Relaxed point defects in ZnAlAsS (R3m)

Each is one defect in a periodic cell, named by the atoms that it adds and removes. Nearby atoms may have rearranged, and its site needn't be the most stable one. Unless it was free, the lattice is the bulk crystal's, which may come from another functional.

One S vacancy (Al12As12S11Zn12, charge +2), relaxed in r2SCAN+rVV10:
47
Lattice="-7.8394 2.263 -6.3362 -1.9598 -7.9206 -6.3362 -9.7992 1.1315 6.3362" pbc="T T T"
Al -9.798 -3.36 -9.568
As -11.739 -4.536 -8.786
As -7.853 -4.533 -8.791
Zn -12.245 -4.249 -6.51
Zn -7.345 -4.236 -6.518
Zn -9.797 -1.106 -6.368
Zn -15.718 -4.531 -6.334
Zn -7.87 2.244 -6.323
S -15.675 -2.26 -5.565
S -13.767 -5.67 -5.521
S -5.831 -5.667 -5.538
S -11.761 -2.226 -5.524
S -7.821 -2.208 -5.539
S -9.812 1.127 -5.521
Al -5.856 -5.626 -3.25
Al -15.686 -2.27 -3.271
Al -7.8 -2.26 -3.25
Al -13.736 -5.623 -3.218
Al -11.809 -2.266 -3.226
Al -3.912 -2.26 -3.246
Al -13.744 1.089 -3.228
Al -9.834 1.111 -3.229
Al -5.849 1.116 -3.23
Al -9.791 -5.655 -2.748
As -7.781 -6.824 -2.437
As -13.74 -3.384 -2.4
As -5.865 -3.386 -2.415
As -1.96 -3.379 -2.422
As -9.799 -3.329 -2.438
As -15.678 -0.026 -2.408
As -11.771 -0.009 -2.418
As -7.838 0.021 -2.449
As -3.905 -0.008 -2.425
Zn -7.849 -0.549 -0.17
Zn -13.658 -3.383 0.007
Zn -9.822 -3.425 0.004
Zn -5.874 -3.384 -0.011
Zn -15.634 0.048 -0.003
Zn -11.782 -0.009 -0.026
Zn -3.898 -0.006 -0.036
S -11.753 -4.55 0.801
S -9.84 -1.163 0.814
S -13.715 -1.132 0.799
S -5.851 -1.144 0.811
S -15.695 2.276 0.801
Al -9.778 -1.166 3.118
As -9.837 1.107 3.909

One S vacancy (Al12As12S11Zn12, charge -2), relaxed in r2SCAN+rVV10:
47
Lattice="-7.8394 2.263 -6.3362 -1.9598 -7.9206 -6.3362 -9.7992 1.1315 6.3362" pbc="T T T"
Al -9.813 -3.428 -9.623
As -11.76 -4.505 -8.708
As -7.852 -4.525 -8.722
Zn -4.047 -4.557 -6.357
Zn -10.911 -4.298 -6.363
Zn -15.613 -4.555 -6.348
Zn -8.458 -4.344 -6.304
Zn -9.796 -1.046 -6.307
S -13.662 -5.672 -5.562
S -6.04 -5.616 -5.533
S -15.707 -2.277 -5.55
S -11.763 -2.167 -5.545
S -7.818 -2.099 -5.467
S -9.77 1.194 -5.486
Al -9.776 -5.974 -3.821
Al -13.718 -5.695 -3.292
Al -11.711 -2.308 -3.255
Al -5.91 -5.683 -3.238
Al -15.691 -2.281 -3.238
Al -3.937 -2.279 -3.222
Al -7.889 -2.214 -3.156
Al -13.666 1.094 -3.242
Al -9.754 1.136 -3.155
Al -5.925 1.11 -3.169
As -9.785 -3.634 -2.624
As -7.88 -6.814 -2.443
As -13.715 -3.416 -2.444
As -5.905 -3.402 -2.421
As -1.972 -3.425 -2.4
As -11.721 -0.051 -2.389
As -15.671 -0.005 -2.434
As -3.917 -0.008 -2.398
As -7.844 0.029 -2.154
Zn -9.83 -3.472 -0.174
Zn -5.89 -3.385 -0.009
Zn -15.669 0.037 -0.012
Zn -11.733 -0.002 0.031
Zn -3.937 0.042 0.035
Zn -7.812 0.346 0.45
S -11.812 -4.536 0.745
S -9.838 -1.255 0.758
S -13.74 -1.154 0.803
S -5.841 -1.175 0.811
S -15.672 2.279 0.839
Al -9.829 -1.178 3.048
As -9.765 1.11 3.828
Zn -9.769 1.135 6.258

One S vacancy (Al12As12S11Zn12, charge -1, atomic moments summing to 0.5 μB), relaxed in r2SCAN+rVV10:
47
Lattice="-7.8394 2.263 -6.3362 -1.9598 -7.9206 -6.3362 -9.7992 1.1315 6.3362" pbc="T T T"
Al -9.813 -3.406 -9.601
As -11.735 -4.516 -8.674
As -7.88 -4.53 -8.677
Zn -15.649 -4.544 -6.375
Zn -4.021 -4.54 -6.352
Zn -11.02 -4.473 -6.281
Zn -13.716 -1.161 -6.328
Zn -9.801 -1.059 -6.314
Zn -8.28 -4.494 -6.226
S -13.662 -5.632 -5.591
S -6.02 -5.622 -5.514
S -15.712 -2.285 -5.521
S -11.729 -2.237 -5.538
S -7.852 -2.181 -5.478
S -9.763 1.199 -5.515
Al -9.787 -5.798 -3.766
Al -13.725 -5.671 -3.313
Al -5.893 -5.676 -3.204
Al -15.705 -2.283 -3.201
Al -11.732 -2.284 -3.245
Al -3.934 -2.267 -3.223
Al -7.878 -2.236 -3.165
Al -13.689 1.107 -3.243
Al -9.761 1.146 -3.189
Al -5.91 1.125 -3.194
As -9.8 -3.562 -2.558
As -7.899 -6.787 -2.486
As -13.721 -3.411 -2.433
As -5.894 -3.396 -2.403
As -1.965 -3.402 -2.405
As -15.683 0 -2.43
As -11.729 -0.02 -2.408
As -3.913 0.006 -2.412
As -7.839 0.026 -2.236
Zn -11.715 -6.758 -0.104
Zn -9.811 -3.462 -0.119
Zn -15.688 0.012 -0.011
Zn -11.757 0.036 0.012
Zn -3.934 0.036 0.016
Zn -7.833 0.191 0.284
S -11.799 -4.524 0.765
S -9.83 -1.199 0.759
S -5.852 -1.173 0.805
S -13.739 -1.138 0.803
S -15.686 2.271 0.818
Al -9.822 -1.153 3.055
As -9.756 1.146 3.787

One S vacancy (Al12As12S11Zn12, charge -3, atomic moments summing to 0.5 μB), relaxed in r2SCAN+rVV10:
47
Lattice="-7.8394 2.263 -6.3362 -1.9598 -7.9206 -6.3362 -9.7992 1.1315 6.3362" pbc="T T T"
Al -9.81 -3.432 -9.558
As -11.73 -4.522 -8.591
As -7.857 -4.523 -8.628
Zn -3.955 -4.577 -6.356
Zn -15.68 -4.533 -6.43
Zn -13.698 -1.137 -6.337
Zn -9.792 -1.07 -6.312
Zn -8.384 -4.561 -6.12
Zn -11.068 -4.539 -6.101
S -13.786 -5.678 -5.58
S -5.868 -5.668 -5.505
S -15.708 -2.275 -5.526
S -11.745 -2.189 -5.549
S -7.818 -2.118 -5.488
S -9.75 1.18 -5.489
Al -9.808 -5.791 -4.125
Al -13.718 -5.695 -3.307
Al -11.702 -2.279 -3.26
Al -13.69 1.159 -3.262
Al -5.871 -5.714 -3.202
Al -15.704 -2.282 -3.205
Al -3.945 -2.275 -3.226
Al -7.89 -2.217 -3.181
Al -5.929 1.138 -3.171
Al -9.752 1.152 -3.151
As -9.787 -3.597 -2.598
As -7.957 -6.724 -2.537
As -13.701 -3.41 -2.449
As -5.905 -3.409 -2.42
As -1.964 -3.4 -2.409
As -15.679 0.016 -2.449
As -11.747 -0.01 -2.41
As -3.923 -0.001 -2.401
As -7.839 0.02 -2.197
Zn -9.815 -3.45 -0.156
Zn -15.69 0.049 -0.02
Zn -11.766 0.001 0.011
Zn -3.909 0.014 0.036
Zn -7.795 0.354 0.39
S -11.764 -4.557 0.795
S -13.756 -1.156 0.798
S -9.879 -1.249 0.751
S -5.823 -1.192 0.791
S -15.693 2.296 0.835
Al -9.83 -1.123 3.035
As -9.714 1.175 3.765
Zn -9.776 1.141 6.205

One As vacancy (Al12As11S12Zn12, charge +3), relaxed in r2SCAN+rVV10:
47
Lattice="-7.8394 2.263 -6.3362 -1.9598 -7.9206 -6.3362 -9.7992 1.1315 6.3362" pbc="T T T"
Al -10.215 -3.158 -9.758
As -11.733 -4.598 -8.718
Zn -15.615 -4.555 -6.367
Zn -11.754 -4.479 -6.306
Zn -9.852 -1.159 -6.308
Zn -7.821 -4.513 -5.71
S -13.691 -5.662 -5.568
S -15.711 -2.278 -5.578
S -9.833 1.114 -5.569
S -9.798 -5.653 -5.542
S -5.851 -5.669 -5.531
S -11.788 -2.262 -5.536
S -7.837 -2.228 -5.531
Al -15.282 -2.035 -3.415
Al -5.882 0.654 -3.422
Al -13.7 -5.68 -3.299
Al -9.855 1.097 -3.3
Al -9.809 -5.664 -3.215
Al -5.863 -5.678 -3.2
Al -11.759 -2.269 -3.235
Al -3.913 -2.257 -3.224
Al -7.848 -2.239 -3.2
Al -13.725 1.137 -3.239
As -7.84 -6.791 -2.423
As -13.722 -3.453 -2.397
As -9.803 -3.396 -2.428
As -5.871 -3.39 -2.442
As -1.918 -3.375 -2.384
As -15.732 0.027 -2.402
As -11.785 -0.012 -2.428
As -3.883 0.028 -2.382
As -7.886 0.057 -2.383
Zn -5.871 -3.388 -0.048
Zn -13.722 -3.332 -0.001
Zn -9.797 -3.329 -0.036
Zn -15.633 -0.029 -0.008
Zn -11.743 0.012 -0.035
Zn -7.806 -0.009 0.03
Zn -3.97 -0.032 0.03
Zn -0.066 -0.036 -0.033
S -11.746 -4.543 0.751
S -5.898 -1.155 0.795
S -13.696 -1.113 0.808
S -9.794 -1.107 0.766
S -15.685 2.285 0.752
Al -9.81 -1.101 3.034
As -9.806 1.129 3.909

One As vacancy (Al12As11S12Zn12, charge -3), loosely relaxed in r2SCAN+rVV10:
47
Lattice="-7.8394 2.263 -6.3362 -1.9598 -7.9206 -6.3362 -9.7992 1.1315 6.3362" pbc="T T T"
Al -7.593 -6.354 -9.499
Al -9.299 -3.397 -9.499
As -11.518 -4.464 -8.743
Zn -7.839 -4.517 -7.085
Zn -11.723 -4.553 -6.329
Zn -19.53 -4.482 -6.315
Zn -15.721 -4.512 -6.349
Zn -9.769 -1.104 -6.334
S -13.715 -5.661 -5.515
S -5.845 -5.7 -5.497
S -9.777 -5.64 -5.515
S -15.751 -2.305 -5.508
S -11.798 -2.254 -5.528
S -7.863 -2.207 -5.497
S -9.772 1.153 -5.491
Al -5.751 -5.711 -3.238
Al -13.701 -5.641 -3.179
Al -9.71 -5.605 -3.237
Al -11.906 -2.287 -3.218
Al -3.944 -2.277 -3.233
Al -7.821 -2.126 -3.237
Al -13.813 1.015 -3.215
Al -9.727 1.169 -3.182
Al -16.536 -2.758 -3.086
As -13.988 -3.342 -2.474
As -15.767 -0.26 -2.473
As -7.775 -6.866 -2.434
As -5.92 -3.418 -2.423
As -1.98 -3.367 -2.414
As -9.835 -3.299 -2.433
As -11.745 0.007 -2.406
As -3.906 -0.029 -2.415
As -7.66 0.175 -2.404
Zn -13.747 -3.455 -0.069
Zn -15.75 0.019 -0.068
Zn -9.809 -3.441 -0.011
Zn -5.977 -3.445 0.002
Zn -11.776 -0.013 0.026
Zn -3.886 0.021 0
Zn -7.844 0.052 0.01
S -11.785 -4.49 0.797
S -5.892 -1.167 0.812
S -13.746 -1.144 0.796
S -9.797 -1.127 0.822
S -15.663 2.229 0.797
Al -9.776 -1.127 3.158
As -9.727 1.171 3.934

One As vacancy (Al12As11S12Zn12, charge +1), relaxed in r2SCAN+rVV10:
47
Lattice="-7.8394 2.263 -6.3362 -1.9598 -7.9206 -6.3362 -9.7992 1.1315 6.3362" pbc="T T T"
Al -9.546 -3.505 -9.616
As -11.599 -4.555 -8.77
Zn -15.653 -4.532 -6.39
Zn -11.763 -4.511 -6.358
Zn -9.847 -1.132 -6.383
Zn -7.806 -4.503 -5.738
S -15.733 -2.295 -5.554
S -11.797 -2.268 -5.555
S -9.819 1.124 -5.567
S -5.845 -5.675 -5.537
S -13.697 -5.649 -5.543
S -9.782 -5.64 -5.525
S -7.838 -2.218 -5.533
Al -15.99 -2.437 -3.263
Al -11.863 -2.268 -3.256
Al -13.775 1.047 -3.256
Al -9.829 1.114 -3.265
Al -5.856 1.388 -3.285
Al -13.718 -5.666 -3.234
Al -5.783 -5.692 -3.209
Al -9.757 -5.631 -3.192
Al -3.938 -2.275 -3.238
Al -7.823 -2.166 -3.206
As -7.794 -6.849 -2.455
As -1.943 -3.461 -2.451
As -9.831 -3.324 -2.452
As -3.97 0.047 -2.452
As -13.873 -3.399 -2.425
As -5.905 -3.41 -2.426
As -15.759 -0.125 -2.427
As -11.781 -0.012 -2.421
As -7.787 0.148 -2.43
Zn -9.791 -3.37 -0.05
Zn -13.687 -3.358 -0.016
Zn -5.916 -3.414 -0.013
Zn -15.636 0.011 -0.017
Zn -11.73 0.021 -0.011
Zn -7.83 0.001 -0.017
Zn -3.949 -0.042 -0.047
S -11.72 -4.543 0.771
S -5.906 -1.161 0.783
S -13.699 -1.119 0.799
S -9.783 -1.112 0.79
S -15.677 2.305 0.768
Al -9.809 -1.124 3.1
As -9.779 1.144 3.896
Zn -9.807 1.134 6.292

One As vacancy (Al12As11S12Zn12, charge -1), relaxed in r2SCAN+rVV10:
47
Lattice="-7.8394 2.263 -6.3362 -1.9598 -7.9206 -6.3362 -9.7992 1.1315 6.3362" pbc="T T T"
Al -9.299 -3.332 -9.648
As -11.441 -4.499 -8.799
Zn -7.772 -5.302 -7.025
Zn -11.693 -4.533 -6.382
Zn -19.536 -4.475 -6.294
Zn -15.696 -4.479 -6.289
Zn -9.742 -1.158 -6.338
Zn -5.948 -1.012 -6.235
S -9.756 -5.711 -5.565
S -11.797 -2.257 -5.559
S -7.822 -2.327 -5.631
S -5.838 -5.731 -5.517
S -13.692 -5.619 -5.522
S -15.755 -2.196 -5.539
S -9.728 1.099 -5.501
Al -7.879 -2.301 -3.358
Al -9.713 -5.635 -3.256
Al -11.951 -2.259 -3.262
Al -5.714 -5.709 -3.215
Al -13.729 -5.595 -3.195
Al -3.949 -2.302 -3.248
Al -16.289 -2.202 -3.238
Al -13.749 1.115 -3.214
Al -9.744 1.127 -3.201
Al -5.835 1.258 -2.842
As -14.064 -3.29 -2.479
As -9.904 -3.343 -2.499
As -7.755 -6.8 -2.383
As -5.927 -3.424 -2.442
As -1.973 -3.377 -2.418
As -7.82 -0.077 -2.404
As -3.86 -0.068 -2.381
As -11.761 0.009 -2.41
As -15.742 0.051 -2.344
Zn -13.789 -3.367 -0.066
Zn -9.833 -3.368 -0.095
Zn -5.913 -3.385 -0.021
Zn -7.892 -0.055 0.01
Zn -3.821 -0.057 0.027
Zn -11.78 0.035 0.011
S -11.785 -4.451 0.738
S -13.754 -1.091 0.793
S -9.844 -1.126 0.84
S -5.875 -1.142 0.819
S -15.66 2.428 1.073
Al -9.842 -1.04 3.157
As -9.757 1.228 3.949

One As vacancy (Al12As11S12Zn12, charge -2, atomic moments summing to 0.4 μB), relaxed in r2SCAN+rVV10:
47
Lattice="-7.8394 2.263 -6.3362 -1.9598 -7.9206 -6.3362 -9.7992 1.1315 6.3362" pbc="T T T"
Al -9.329 -3.355 -9.587
Al -7.65 -6.354 -9.281
As -11.493 -4.475 -8.769
Zn -7.79 -4.966 -7.001
Zn -11.713 -4.549 -6.351
Zn -19.522 -4.493 -6.308
Zn -15.724 -4.518 -6.332
Zn -9.755 -1.147 -6.337
Zn -5.956 -1.052 -6.33
S -7.842 -2.294 -5.575
S -9.773 -5.677 -5.529
S -5.832 -5.719 -5.497
S -13.706 -5.645 -5.518
S -15.765 -2.269 -5.529
S -11.807 -2.26 -5.542
S -9.749 1.117 -5.5
Al -7.839 -2.179 -3.303
Al -5.743 -5.705 -3.218
Al -13.708 -5.628 -3.184
Al -9.708 -5.611 -3.237
Al -16.426 -2.547 -3.207
Al -11.928 -2.268 -3.238
Al -3.957 -2.267 -3.235
Al -13.793 1.046 -3.213
Al -9.731 1.155 -3.194
As -14.019 -3.326 -2.475
As -9.858 -3.302 -2.469
As -7.77 -6.846 -2.415
As -5.929 -3.413 -2.43
As -1.981 -3.358 -2.419
As -15.765 -0.158 -2.418
As -11.749 0.012 -2.407
As -3.897 -0.019 -2.392
As -7.702 0.105 -2.42
Zn -13.762 -3.412 -0.065
Zn -9.821 -3.395 -0.056
Zn -5.954 -3.416 -0.007
Zn -11.781 0.005 0.02
Zn -7.864 0.004 -0.008
Zn -3.855 -0.026 0.018
S -11.78 -4.474 0.763
S -5.889 -1.161 0.818
S -13.755 -1.121 0.798
S -9.815 -1.122 0.825
S -15.662 2.317 0.931
Al -9.797 -1.092 3.152
As -9.734 1.193 3.94

One Zn vacancy (Al12As12S12Zn11, charge -2), relaxed in r2SCAN+rVV10:
47
Lattice="-7.8394 2.263 -6.3362 -1.9598 -7.9206 -6.3362 -9.7992 1.1315 6.3362" pbc="T T T"
Al -9.788 -3.366 -9.647
As -11.739 -4.529 -8.786
As -7.847 -4.534 -8.775
Zn -11.749 -4.537 -6.374
Zn -7.819 -4.515 -6.364
Zn -15.705 -4.587 -6.329
Zn -9.822 -1.073 -6.323
S -13.691 -5.661 -5.527
S -9.787 -5.654 -5.54
S -5.872 -5.656 -5.545
S -15.686 -2.27 -5.548
S -11.78 -2.283 -5.543
S -7.838 -2.261 -5.543
S -9.839 1.106 -5.532
Al -9.814 1.117 -3.294
Al -5.846 1.121 -3.308
Al -13.629 -5.72 -3.203
Al -9.876 -5.706 -3.215
Al -5.878 -5.671 -3.249
Al -15.681 -2.268 -3.245
Al -11.767 -2.274 -3.232
Al -7.845 -2.262 -3.247
Al -3.901 -2.257 -3.229
Al -13.728 1.124 -3.232
As -7.841 -6.786 -2.426
As -13.723 -3.412 -2.428
As -9.793 -3.403 -2.427
As -5.873 -3.396 -2.431
As -1.945 -3.393 -2.405
As -15.689 -0.003 -2.423
As -11.761 -0.006 -2.399
As -7.827 0.011 -2.446
As -3.907 0.007 -2.407
Zn -13.635 -3.412 -0.002
Zn -9.861 -3.395 0.006
Zn -5.9 -3.397 -0.013
Zn -11.759 -0.005 0.014
Zn -7.85 0.012 -0.032
Zn -3.872 -0.043 0.012
Zn -15.655 0.069 0.005
S -11.745 -4.503 0.784
S -13.721 -1.14 0.804
S -9.789 -1.114 0.811
S -5.903 -1.133 0.795
S -15.647 2.254 0.785
Al -9.803 -1.032 3.135
As -9.782 1.134 4.123

One Al vacancy (Al11As12S12Zn12, charge -3), loosely relaxed in r2SCAN+rVV10:
47
Lattice="-7.8394 2.263 -6.3362 -1.9598 -7.9206 -6.3362 -9.7992 1.1315 6.3362" pbc="T T T"
Al -9.805 -3.408 -9.596
As -11.775 -4.519 -8.766
As -7.823 -4.521 -8.769
Zn -15.598 -4.531 -6.488
Zn -11.646 -4.6 -6.338
Zn -7.944 -4.587 -6.339
Zn -3.93 -4.541 -6.346
Zn -9.804 -1.162 -6.327
Zn -13.697 -1.133 -6.318
Zn -5.898 -1.125 -6.349
S -13.7 -5.656 -5.509
S -9.791 -5.659 -5.49
S -5.895 -5.654 -5.515
S -15.665 -2.254 -5.526
S -11.745 -2.292 -5.511
S -7.84 -2.281 -5.514
S -9.824 1.116 -5.518
Al -5.891 1.126 -3.26
Al -13.631 -5.733 -3.176
Al -5.986 -5.72 -3.174
Al -11.622 -2.34 -3.164
Al -7.942 -2.332 -3.172
Al -3.93 -2.274 -3.216
Al -15.643 -2.25 -3.239
Al -9.81 1.119 -3.207
Al -13.712 1.281 -3.167
As -8.092 -6.61 -2.506
As -9.766 -3.712 -2.508
As -13.692 -3.409 -2.422
As -5.882 -3.402 -2.408
As -1.952 -3.408 -2.415
As -15.672 0.021 -2.425
As -11.78 -0.016 -2.424
As -7.836 -0.026 -2.427
As -3.924 0.006 -2.415
Zn -9.79 -3.335 -0.15
Zn -11.716 0.03 -0.014
Zn -3.948 0.003 0.008
Zn -7.84 0.123 0.001
S -11.76 -4.533 0.789
S -13.716 -1.131 0.811
S -9.792 -1.114 0.823
S -5.89 -1.126 0.822
S -15.676 2.26 0.792
Al -9.815 -1.026 3.156
As -9.597 1.242 3.829
Zn -9.832 1.1 6.186

One Al vacancy (Al11As12S12Zn12, charge -2, atomic moments summing to 0.5 μB), loosely relaxed in r2SCAN+rVV10:
47
Lattice="-7.8394 2.263 -6.3362 -1.9598 -7.9206 -6.3362 -9.7992 1.1315 6.3362" pbc="T T T"
Al -9.814 -3.373 -9.58
As -11.808 -4.486 -8.77
As -7.855 -4.539 -8.776
Zn -15.627 -4.528 -6.476
Zn -11.641 -4.581 -6.353
Zn -7.951 -4.591 -6.351
Zn -3.946 -4.546 -6.336
Zn -13.704 -1.138 -6.317
Zn -9.797 -1.147 -6.318
Zn -5.904 -1.142 -6.342
S -9.802 -5.666 -5.506
S -5.916 -5.66 -5.52
S -13.7 -5.64 -5.534
S -15.678 -2.255 -5.528
S -11.743 -2.274 -5.523
S -7.851 -2.295 -5.518
S -9.784 1.138 -5.525
Al -6.036 -5.714 -3.195
Al -13.628 -5.632 -3.231
Al -7.961 -2.384 -3.194
Al -15.68 -2.27 -3.246
Al -11.649 -2.3 -3.184
Al -3.926 -2.273 -3.234
Al -9.763 1.144 -3.206
Al -5.865 1.1 -3.243
Al -13.69 1.238 -3.187
As -8.151 -6.667 -2.502
As -9.848 -3.738 -2.501
As -13.704 -3.364 -2.413
As -5.892 -3.41 -2.41
As -1.925 -3.35 -2.407
As -7.823 -0.076 -2.434
As -15.639 -0.011 -2.417
As -11.74 0.006 -2.422
As -3.862 -0.002 -2.406
Zn -9.795 -3.345 -0.14
Zn -11.734 -6.784 -0.021
Zn -11.72 0.029 -0.012
Zn -3.933 -0.003 0.019
Zn -7.823 0.119 -0.016
S -11.768 -4.507 0.804
S -13.717 -1.134 0.802
S -9.78 -1.117 0.801
S -5.878 -1.135 0.81
S -15.656 2.239 0.806
Al -9.725 -1.071 3.105
As -9.641 1.22 3.915

One interstitial S atom (Al12As12S13Zn12, charge -2), loosely relaxed in r2SCAN+rVV10:
49
Lattice="-7.8394 2.263 -6.3362 -1.9598 -7.9206 -6.3362 -9.7992 1.1315 6.3362" pbc="T T T"
Al -9.768 -3.361 -9.511
As -11.724 -4.521 -8.758
As -7.821 -4.517 -8.693
Zn -3.997 -4.66 -6.389
Zn -11.588 -4.307 -6.367
Zn -6.022 -1.139 -6.389
Zn -15.634 -4.489 -6.32
Zn -7.791 -4.494 -6.276
Zn -19.478 -4.45 -6.28
Zn -13.785 -1.166 -6.266
Zn -9.837 -1.097 -6.215
S -13.536 -5.297 -5.656
S -9.752 -5.631 -5.512
S -4.631 -2.682 -5.478
S -9.715 1.186 -5.492
S -5.94 -5.774 -5.444
S -15.706 -2.283 -5.446
S -7.973 -2.25 -5.45
S -11.773 -2.16 -5.425
Al -13.751 -5.94 -3.386
Al -3.929 -2.272 -3.315
Al -9.788 -5.655 -3.208
Al -5.877 -5.642 -3.163
Al -7.825 -2.271 -3.169
Al -9.797 1.127 -3.214
Al -5.83 1.139 -3.176
Al -11.811 -2.327 -3.132
Al -15.646 -2.245 -3.132
Al -13.805 1.116 -3.132
As -7.837 -6.788 -2.381
As -13.741 -3.574 -2.449
As -9.795 -3.397 -2.384
As -11.781 -0.01 -2.426
As -7.811 0.022 -2.421
As -15.847 0.066 -2.448
As -5.886 -3.397 -2.307
As -2.023 -3.444 -2.239
As -3.992 -0.035 -2.235
Zn -11.26 0.28 -0.163
Zn -9.737 -3.385 0.012
Zn -7.572 0.044 -0.03
Zn -3.916 -0.044 0.127
S -9.399 -1.162 0.684
S -11.725 -4.46 0.856
S -5.804 -1.193 0.911
S -15.609 2.254 0.853
S -11.988 -0.125 1.877
Al -10.063 -1.018 2.95
As -9.743 1.163 4.005

One interstitial S atom (Al12As12S13Zn12, charge -1, atomic moments summing to 0.7 μB), relaxed in r2SCAN+rVV10:
49
Lattice="-7.8394 2.263 -6.3362 -1.9598 -7.9206 -6.3362 -9.7992 1.1315 6.3362" pbc="T T T"
Al -9.791 -3.396 -9.538
As -11.748 -4.527 -8.756
As -7.838 -4.526 -8.705
Zn -3.954 -4.636 -6.371
Zn -11.595 -4.312 -6.365
Zn -5.996 -1.099 -6.369
Zn -19.52 -4.483 -6.329
Zn -15.637 -4.468 -6.337
Zn -7.806 -4.506 -6.298
Zn -13.748 -1.147 -6.214
Zn -9.776 -1.113 -6.21
S -13.549 -5.313 -5.643
S -9.754 -5.633 -5.536
S -9.725 1.177 -5.506
S -5.909 -5.69 -5.439
S -4.452 -2.567 -5.404
S -15.689 -2.271 -5.442
S -7.885 -2.27 -5.441
S -11.732 -2.165 -5.431
Al -13.809 -5.883 -3.384
Al -9.823 -5.673 -3.243
Al -7.839 -2.289 -3.151
Al -9.805 1.126 -3.225
Al -5.874 1.137 -3.197
Al -5.898 -5.649 -3.15
Al -15.662 -2.258 -3.136
Al -11.808 -2.325 -3.138
Al -3.962 -2.29 -3.119
Al -13.798 1.116 -3.14
As -7.87 -6.791 -2.394
As -13.747 -3.548 -2.434
As -9.815 -3.425 -2.391
As -15.824 0.044 -2.433
As -11.778 -0.011 -2.43
As -7.833 0.005 -2.421
As -5.921 -3.421 -2.258
As -2.004 -3.479 -2.241
As -4.014 0 -2.237
Zn -11.198 0.32 -0.186
Zn -9.727 -3.393 0.004
Zn -7.576 0.037 -0.031
Zn -3.896 0.014 0.129
S -9.413 -1.164 0.7
S -11.722 -4.484 0.828
S -15.619 2.274 0.833
S -5.785 -1.158 0.905
S -12.092 -0.185 1.788
Al -10.036 -1.097 2.955
As -9.81 1.127 3.93

One interstitial As atom (Al12As13S12Zn12, charge +1), loosely relaxed in r2SCAN+rVV10:
49
Lattice="-7.8394 2.263 -6.3362 -1.9598 -7.9206 -6.3362 -9.7992 1.1315 6.3362" pbc="T T T"
Al -9.884 -3.386 -9.689
As -11.774 -4.575 -8.761
As -7.944 -4.542 -8.835
As -9.093 -4.218 -6.636
Zn -12.078 -4.507 -6.38
Zn -15.736 -4.409 -6.412
Zn -9.794 -1.203 -6.402
Zn -7.024 -4.135 -5.666
S -10.263 -5.932 -5.577
S -13.912 -5.666 -5.555
S -11.821 -2.269 -5.584
S -9.824 1.084 -5.571
S -5.511 -5.736 -5.494
S -15.707 -2.217 -5.509
S -7.599 -1.831 -5.484
Al -13.779 -5.659 -3.263
Al -9.861 -5.676 -3.301
Al -11.799 -2.256 -3.295
Al -3.937 -2.267 -3.261
Al -13.73 1.145 -3.279
Al -9.855 1.104 -3.279
Al -5.92 1.081 -3.252
Al -5.843 -5.683 -3.212
Al -15.692 -2.214 -3.185
Al -7.827 -2.185 -3.232
As -9.802 -3.39 -2.554
As -7.867 -6.756 -2.504
As -13.74 -3.393 -2.461
As -1.983 -3.415 -2.467
As -5.902 -3.398 -2.443
As -11.797 -0.009 -2.446
As -7.889 0.037 -2.402
As -3.956 -0.009 -2.436
As -15.691 0.057 -2.441
Zn -9.776 -3.427 -0.122
Zn -13.523 -3.317 -0.082
Zn -3.916 -0.055 -0.051
Zn -0.058 -0.032 -0.058
Zn -15.463 0.247 -0.063
Zn -5.911 -3.379 -0.017
Zn -7.897 -0.197 -0.041
Zn -11.747 0.014 -0.042
S -11.699 -4.551 0.703
S -9.864 -1.216 0.758
S -13.687 -1.103 0.77
S -5.882 -1.121 0.763
S -15.678 2.42 0.796
Al -9.839 -1.144 3.054
As -9.856 1.118 3.871

One interstitial As atom (Al12As13S12Zn12, charge +3), relaxed in r2SCAN+rVV10:
49
Lattice="-7.8394 2.263 -6.3362 -1.9598 -7.9206 -6.3362 -9.7992 1.1315 6.3362" pbc="T T T"
Al -9.811 -3.45 -9.672
As -7.859 -4.541 -8.761
As -11.768 -4.457 -8.743
Zn -15.694 -4.484 -6.366
Zn -7.856 -4.532 -6.352
Zn -3.958 -4.55 -6.261
Zn -11.732 -4.456 -6.345
Zn -5.919 -1.154 -6.263
Zn -13.727 -1.136 -6.259
Zn -7.871 2.247 -6.269
Zn -9.797 -1.092 -6.233
S -9.813 -5.67 -5.612
S -5.913 -5.668 -5.545
S -13.714 -5.537 -5.531
S -15.692 -2.27 -5.522
S -7.866 -2.283 -5.545
S -11.757 -2.229 -5.526
S -9.78 1.141 -5.487
Al -9.767 -5.64 -3.362
Al -5.94 -5.714 -3.253
Al -15.726 -2.294 -3.261
Al -7.919 -2.29 -3.254
Al -5.933 1.144 -3.34
Al -13.705 -5.322 -3.24
Al -4.19 -2.423 -3.188
Al -11.729 -2.191 -3.234
Al -13.641 1.121 -3.232
Al -9.719 1.18 -3.173
As -7.904 -6.823 -2.424
As -9.861 -3.435 -2.424
As -1.947 -3.399 -2.362
As -11.677 0.047 -2.369
As -7.786 -0.044 -2.415
As -3.915 0.016 -2.359
As -6.056 -3.496 -2.319
As -13.714 -3.193 -2.315
As -15.503 -0.1 -2.318
Zn -9.77 -3.427 -0.03
Zn -11.72 0.022 0.015
Zn -7.754 -0.015 -0.017
Zn -3.88 -0.018 0.108
S -11.764 -4.529 0.74
S -15.685 2.257 0.736
S -9.688 -1.183 0.801
S -5.841 -1.151 0.813
S -13.784 -1.171 0.866
As -11.751 0.006 2.792
Al -9.502 -1.287 3.092
As -9.802 1.128 3.955
